Relaxed structures: Fm-3m NaI(100) on R-3m TlSbTe2(10-14)

2 cells of NaI(100) on 1 of TlSbTe2(10-14), with [011] along [1-210]; the film is strained by +3.1% and −1.4% in the plane and −0.1% along its normal. The learned potential PET-MAD placed the film on the substrate, for up to three pairs of terminations. DFT then relaxed up to 6 Å on each side of the interface, with the rest of the substrate held and the rest of the film rigid, and the same atoms of each slab alone.

The interface (12 I, 12 Na, 7 Sb, 14 Te and 7 Tl atoms), relaxed in r2SCAN+rVV10:
52
Lattice="4.4486 0 0 0 9.302 0 0 0 51.84" pbc="T T F"
Te 2.215 8.529 6.633
Tl 4.444 5.963 6.663
Sb 4.447 1.208 6.915
Te 2.215 3.542 6.88
Te 4.442 1.358 9.767
Sb 2.216 3.582 9.797
Tl 2.221 8.142 9.917
Te 4.444 5.654 9.992
Te 2.224 3.304 13.024
Tl 0 0.792 13.148
Sb 0 5.443 13.148
Te 2.224 7.583 13.271
Te 0 5.431 16.236
Tl 2.224 2.92 16.359
Sb 2.224 7.571 16.359
Te 0 0.408 16.483
Te 2.224 7.558 19.448
Sb 0 0.396 19.571
Tl 0 5.047 19.571
Te 2.224 2.536 19.694
Te 0.004 0.183 22.62
Sb 2.229 2.261 22.83
Tl 2.229 6.967 22.834
Te 0.005 4.445 22.931
Sb 0.008 4.466 25.812
Te 2.23 2.281 25.855
Tl 0.007 9.015 25.92
Te 2.231 6.554 26.083
Na 2.236 1.961 29.264
I 0.011 4.256 29.295
Na 2.236 6.603 29.275
I 0.011 8.964 29.347
I 2.234 1.957 32.478
Na 0.01 4.271 32.477
I 2.234 6.597 32.469
Na 0.008 8.931 32.491
Na 2.234 1.95 35.664
I 0.009 4.276 35.664
Na 2.234 6.601 35.664
I 0.009 8.927 35.664
I 2.234 1.95 38.852
Na 0.009 4.276 38.852
I 2.234 6.601 38.852
Na 0.009 8.927 38.852
I 0.012 4.276 42
I 0.012 8.927 42
Na 2.247 1.955 42.065
Na 2.247 6.606 42.065
Na 0.018 4.275 45.094
Na 0.018 8.926 45.094
I 2.24 1.948 45.264
I 2.24 6.599 45.264

The strained slab of Fm-3m NaI(100) alone (12 I and 12 Na atoms), relaxed in r2SCAN+rVV10:
24
Lattice="4.4486 0 0 0 9.302 0 0 0 30.24" pbc="T T F"
I 0.018 4.267 7.12
I 0.015 8.916 7.119
Na 2.243 1.934 7.288
Na 2.245 6.583 7.288
Na 0.01 4.266 10.309
Na 0.009 8.918 10.307
I 2.234 1.945 10.374
I 2.234 6.596 10.376
Na 2.234 1.945 13.522
I 0.009 4.271 13.522
Na 2.234 6.596 13.522
I 0.009 8.922 13.522
I 2.234 1.945 16.709
Na 0.009 4.271 16.709
I 2.234 6.596 16.709
Na 0.009 8.922 16.709
Na 2.247 1.95 19.922
I 0.012 4.271 19.857
Na 2.247 6.601 19.922
I 0.012 8.922 19.857
Na 0.018 4.27 22.952
Na 0.018 8.921 22.952
I 2.24 1.943 23.122
I 2.24 6.594 23.122
